Relaxed surfaces of HfFeP (Pnma)

Miller indices refer to the conventional cell with roughly a = 6.2 Å, b = 3.7 Å, c = 7.1 Å. A slab's termination, or an adsorbate's site, needn't be the most stable one. Unless it was free, the lattice is the bulk crystal's, which may come from another functional.

A (013) slab (24 Fe, 24 Hf and 24 P atoms), relaxed in r2SCAN:
72
Lattice="6.3387 0 0 0 13.0241 0 0 0 26.1496" pbc="T T F"
Hf 0.271 0.752 7.628
P 1.512 3.085 7.605
Hf 2.899 7.264 7.628
P 1.657 9.597 7.605
Fe 0.893 5.297 8.017
Fe 2.276 11.809 8.017
P 4.89 5.649 8.069
P 4.618 12.161 8.069
Fe 5.564 3.349 8.255
Fe 3.944 9.861 8.255
Hf 3.403 1.417 8.444
Hf 6.105 7.93 8.444
Hf 2.975 4.393 9.425
Hf 0.194 10.905 9.425
P 1.513 0.202 9.789
P 1.657 6.714 9.789
Fe 0.86 2.465 9.881
Fe 2.31 8.977 9.881
Fe 5.51 0.475 10.122
Fe 3.998 6.987 10.121
P 4.823 2.725 10.319
P 4.685 9.237 10.319
Hf 6.096 5.064 10.459
Hf 3.412 11.576 10.459
Hf 2.959 1.47 11.6
Hf 0.211 7.982 11.6
P 1.693 3.791 11.758
P 1.476 10.303 11.758
Fe 2.325 6.049 11.913
Fe 0.844 12.561 11.913
Fe 4.014 4.073 12.177
Fe 5.494 10.585 12.177
P 4.641 6.343 12.316
P 4.867 12.855 12.316
Hf 6.131 2.145 12.534
Hf 3.377 8.657 12.534
Hf 0.208 5.064 13.616
Hf 2.961 11.576 13.616
P 1.697 0.865 13.834
P 1.472 7.377 13.834
Fe 2.324 3.135 13.973
Fe 0.845 9.647 13.973
Fe 4.014 1.159 14.237
Fe 5.494 7.671 14.237
P 4.646 3.417 14.391
P 4.863 9.929 14.391
Hf 3.38 5.738 14.549
Hf 6.128 12.25 14.549
Hf 0.243 2.144 15.691
Hf 2.927 8.656 15.691
P 1.516 4.483 15.83
P 1.653 10.995 15.83
Fe 2.34 0.221 16.028
Fe 0.829 6.734 16.028
Fe 5.479 4.743 16.268
Fe 4.029 11.255 16.268
P 4.682 0.494 16.361
P 4.826 7.006 16.361
Hf 3.364 2.815 16.724
Hf 6.145 9.327 16.724
Hf 2.935 5.791 17.705
Hf 0.234 12.303 17.705
Fe 0.774 3.859 17.895
Fe 2.395 10.371 17.895
P 1.449 1.559 18.08
Fe 5.445 1.912 18.133
P 1.721 8.071 18.08
Fe 4.063 8.424 18.133
P 4.827 4.123 18.545
Hf 6.068 6.456 18.522
P 4.682 10.635 18.545
Hf 3.44 12.968 18.522
